Relaxed structures from a DFT study of CCHO adsorbed on Ru(10-11)

They can include metastable forms and reference structures, such as a clean host or a free molecule. Learned potentials proposed many of the starting structures, and made any amorphous part.

A slab (C2HORu56), relaxed in rev-vdW-DF2 with the first 28 atoms held:
60
Lattice="9.7555 0 0 -4.8777 9.4871 0 0 0 22.5" pbc="T T F"
Ru 3.493 0 6
Ru 8.371 1.355 6
Ru 3.493 2.711 6
Ru -1.385 4.066 6
Ru 3.493 5.421 6
Ru -1.385 6.777 6
Ru 3.493 8.132 6
Ru 0.866 0 6.343
Ru 5.743 1.355 6.343
Ru 0.866 2.711 6.343
Ru 5.744 4.066 6.343
Ru 0.866 5.421 6.343
Ru 5.744 6.777 6.343
Ru 0.866 8.132 6.343
Ru 7.241 0 8.058
Ru 2.363 1.355 8.058
Ru 7.241 2.711 8.058
Ru 2.363 4.066 8.058
Ru -2.515 5.421 8.058
Ru 2.363 6.777 8.058
Ru -2.515 8.132 8.058
Ru 4.614 0 8.401
Ru -0.264 1.355 8.401
Ru 4.614 2.711 8.401
Ru -0.264 4.066 8.401
Ru 4.614 5.421 8.401
Ru -0.264 6.777 8.401
Ru 4.614 8.132 8.401
Ru 1.206 0.013 10.149
Ru 6.114 1.355 10.13
Ru 1.214 2.723 10.136
Ru 1.212 5.422 10.141
Ru 6.104 6.791 10.137
Ru 6.119 4.068 10.15
Ru 1.205 8.136 10.15
Ru 8.344 -0.001 10.494
Ru 3.465 1.365 10.476
Ru 8.342 2.708 10.485
Ru 3.474 4.088 10.457
Ru -1.414 5.425 10.49
Ru 3.488 6.767 10.503
Ru -1.414 8.141 10.49
Ru 0.102 4.064 12.141
Ru 0.138 6.763 12.143
Ru 4.994 8.16 12.143
Ru 0.131 9.484 12.14
Ru 0.12 1.37 12.151
Ru 5.004 2.699 12.155
Ru 5.029 5.46 12.179
Ru 2.333 0.022 12.418
Ru 7.23 1.325 12.435
Ru -2.515 6.859 12.42
Ru 2.328 8.127 12.421
Ru 2.329 2.69 12.477
Ru 7.246 4.084 12.507
Ru 2.362 5.426 12.485
C 3.721 4.004 13.291
O 5.871 4.663 14.032
C 4.866 3.692 14.101
H 4.906 3.028 14.973

A slab (C2HORu56), relaxed in rev-vdW-DF2 with the first 28 atoms held:
60
Lattice="9.7555 0 0 -4.8777 9.4871 0 0 0 22.5" pbc="T T F"
Ru 3.493 0 6
Ru 8.371 1.355 6
Ru 3.493 2.711 6
Ru -1.385 4.066 6
Ru 3.493 5.421 6
Ru -1.385 6.777 6
Ru 3.493 8.132 6
Ru 0.866 0 6.343
Ru 5.743 1.355 6.343
Ru 0.866 2.711 6.343
Ru 5.744 4.066 6.343
Ru 0.866 5.421 6.343
Ru 5.744 6.777 6.343
Ru 0.866 8.132 6.343
Ru 7.241 0 8.058
Ru 2.363 1.355 8.058
Ru 7.241 2.711 8.058
Ru 2.363 4.066 8.058
Ru -2.515 5.421 8.058
Ru 2.363 6.777 8.058
Ru -2.515 8.132 8.058
Ru 4.614 0 8.401
Ru -0.264 1.355 8.401
Ru 4.614 2.711 8.401
Ru -0.264 4.066 8.401
Ru 4.614 5.421 8.401
Ru -0.264 6.777 8.401
Ru 4.614 8.132 8.401
Ru 1.239 0.002 10.125
Ru 6.107 1.365 10.144
Ru 1.226 5.428 10.14
Ru 1.232 2.712 10.164
Ru 6.103 4.073 10.155
Ru 6.092 6.779 10.155
Ru 1.22 8.143 10.153
Ru 8.359 0.013 10.491
Ru 3.482 1.354 10.478
Ru 8.344 2.721 10.467
Ru 3.483 4.076 10.478
Ru -1.405 5.416 10.506
Ru 3.471 6.791 10.483
Ru -1.404 8.124 10.489
Ru 5.005 0.008 12.146
Ru 5.011 2.714 12.133
Ru 4.985 5.431 12.146
Ru 0.135 6.787 12.145
Ru 5.005 8.137 12.141
Ru 0.144 1.378 12.201
Ru 0.154 4.042 12.19
Ru 2.33 0.013 12.421
Ru 2.405 2.716 12.437
Ru 2.334 5.428 12.426
Ru -2.545 6.799 12.42
Ru 2.338 8.131 12.429
Ru 7.237 1.315 12.466
Ru 7.235 4.121 12.494
C -1.101 2.653 13.296
C -1.357 3.137 14.631
O 7.473 3.998 14.722
H -0.802 2.828 15.537

A slab (C2HORu56), relaxed in rev-vdW-DF2 with the first 28 atoms held:
60
Lattice="9.7555 0 0 -4.8777 9.4871 0 0 0 22.5" pbc="T T F"
Ru 3.493 0 6
Ru 8.371 1.355 6
Ru 3.493 2.711 6
Ru -1.385 4.066 6
Ru 3.493 5.421 6
Ru -1.385 6.777 6
Ru 3.493 8.132 6
Ru 0.866 0 6.343
Ru 5.743 1.355 6.343
Ru 0.866 2.711 6.343
Ru 5.744 4.066 6.343
Ru 0.866 5.421 6.343
Ru 5.744 6.777 6.343
Ru 0.866 8.132 6.343
Ru 7.241 0 8.058
Ru 2.363 1.355 8.058
Ru 7.241 2.711 8.058
Ru 2.363 4.066 8.058
Ru -2.515 5.421 8.058
Ru 2.363 6.777 8.058
Ru -2.515 8.132 8.058
Ru 4.614 0 8.401
Ru -0.264 1.355 8.401
Ru 4.614 2.711 8.401
Ru -0.264 4.066 8.401
Ru 4.614 5.421 8.401
Ru -0.264 6.777 8.401
Ru 4.614 8.132 8.401
Ru 6.109 1.369 10.141
Ru 1.217 2.713 10.141
Ru 1.253 5.414 10.11
Ru 1.23 0.004 10.17
Ru 6.092 4.076 10.151
Ru 6.113 6.791 10.179
Ru 1.236 8.138 10.156
Ru 8.344 0.005 10.489
Ru 3.466 1.363 10.473
Ru 8.35 2.72 10.489
Ru 3.485 4.067 10.49
Ru -1.412 5.434 10.486
Ru 3.471 6.779 10.477
Ru -1.416 8.137 10.48
Ru 0.14 1.354 12.143
Ru 5.016 2.73 12.14
Ru 0.138 4.07 12.124
Ru 5.035 5.446 12.143
Ru 0.149 6.69 12.133
Ru 4.962 8.131 12.138
Ru 4.986 0.076 12.16
Ru 7.246 1.417 12.43
Ru 2.336 2.715 12.416
Ru 7.223 4.081 12.427
Ru 2.378 5.367 12.418
Ru 2.344 0.068 12.519
Ru -2.485 6.767 12.524
Ru 2.333 8.136 12.532
C 0.495 8.046 13.529
O -1.876 8.263 14.01
C -0.569 8.713 14.172
H -0.46 9.407 15.013

A slab (C2HORu56), relaxed in rev-vdW-DF2 with the first 28 atoms held:
60
Lattice="9.7555 0 0 -4.8777 9.4871 0 0 0 22.5" pbc="T T F"
Ru 3.493 0 6
Ru 8.371 1.355 6
Ru 3.493 2.711 6
Ru -1.385 4.066 6
Ru 3.493 5.421 6
Ru -1.385 6.777 6
Ru 3.493 8.132 6
Ru 0.866 0 6.343
Ru 5.743 1.355 6.343
Ru 0.866 2.711 6.343
Ru 5.744 4.066 6.343
Ru 0.866 5.421 6.343
Ru 5.744 6.777 6.343
Ru 0.866 8.132 6.343
Ru 7.241 0 8.058
Ru 2.363 1.355 8.058
Ru 7.241 2.711 8.058
Ru 2.363 4.066 8.058
Ru -2.515 5.421 8.058
Ru 2.363 6.777 8.058
Ru -2.515 8.132 8.058
Ru 4.614 0 8.401
Ru -0.264 1.355 8.401
Ru 4.614 2.711 8.401
Ru -0.264 4.066 8.401
Ru 4.614 5.421 8.401
Ru -0.264 6.777 8.401
Ru 4.614 8.132 8.401
Ru 1.213 0.009 10.141
Ru 1.216 2.708 10.135
Ru 6.111 4.08 10.133
Ru 1.201 5.421 10.15
Ru 1.227 8.13 10.133
Ru 6.12 1.363 10.152
Ru 6.085 6.787 10.151
Ru 8.341 0.004 10.489
Ru 3.475 1.342 10.457
Ru 8.339 2.72 10.483
Ru 3.465 4.067 10.479
Ru -1.415 5.432 10.496
Ru 3.463 6.776 10.49
Ru -1.389 8.149 10.501
Ru 0.105 1.364 12.14
Ru 0.118 4.061 12.15
Ru 5.008 5.439 12.145
Ru 0.119 6.761 12.141
Ru 5.015 8.156 12.145
Ru 4.999 2.736 12.153
Ru 0.153 9.462 12.18
Ru 7.228 4.108 12.435
Ru 2.333 5.406 12.419
Ru -2.548 6.788 12.425
Ru 2.364 8.062 12.421
Ru 2.36 0.003 12.49
Ru 7.25 1.355 12.511
Ru 2.327 2.738 12.471
C 3.728 1.418 13.29
O 5.882 0.781 14.034
C 4.867 1.739 14.104
H 4.899 2.403 14.976

A slab (C2HORu56), relaxed in rev-vdW-DF2 with the first 28 atoms held:
60
Lattice="9.7555 0 0 -4.8777 9.4871 0 0 0 22.5" pbc="T T F"
Ru 3.493 0 6
Ru 8.371 1.355 6
Ru 3.493 2.711 6
Ru -1.385 4.066 6
Ru 3.493 5.421 6
Ru -1.385 6.777 6
Ru 3.493 8.132 6
Ru 0.866 0 6.343
Ru 5.743 1.355 6.343
Ru 0.866 2.711 6.343
Ru 5.744 4.066 6.343
Ru 0.866 5.421 6.343
Ru 5.744 6.777 6.343
Ru 0.866 8.132 6.343
Ru 7.241 0 8.058
Ru 2.363 1.355 8.058
Ru 7.241 2.711 8.058
Ru 2.363 4.066 8.058
Ru -2.515 5.421 8.058
Ru 2.363 6.777 8.058
Ru -2.515 8.132 8.058
Ru 4.614 0 8.401
Ru -0.264 1.355 8.401
Ru 4.614 2.711 8.401
Ru -0.264 4.066 8.401
Ru 4.614 5.421 8.401
Ru -0.264 6.777 8.401
Ru 4.614 8.132 8.401
Ru 1.222 0.005 10.149
Ru 6.103 4.072 10.136
Ru 1.215 5.432 10.138
Ru 1.223 8.137 10.134
Ru 6.092 1.362 10.151
Ru 1.216 2.724 10.156
Ru 6.106 6.785 10.163
Ru 3.464 1.369 10.483
Ru 8.346 2.71 10.483
Ru 3.47 4.082 10.485
Ru -1.415 5.425 10.477
Ru 3.488 6.8 10.47
Ru -1.413 8.145 10.472
Ru 3.482 9.479 10.508
Ru 0.125 1.385 12.135
Ru 5 2.716 12.139
Ru 0.115 4.079 12.145
Ru 0.126 6.78 12.124
Ru 0.132 9.486 12.133
Ru 5.002 5.444 12.197
Ru 5.035 8.154 12.248
Ru 2.374 0.028 12.429
Ru 7.205 1.368 12.421
Ru 2.334 2.717 12.426
Ru 7.198 4.074 12.424
Ru -2.472 6.777 12.436
Ru 2.335 5.365 12.475
Ru 2.332 8.167 12.477
C 3.667 6.665 13.304
O 4.901 8.264 14.418
C 3.882 7.475 14.465
H 3.254 7.458 15.373
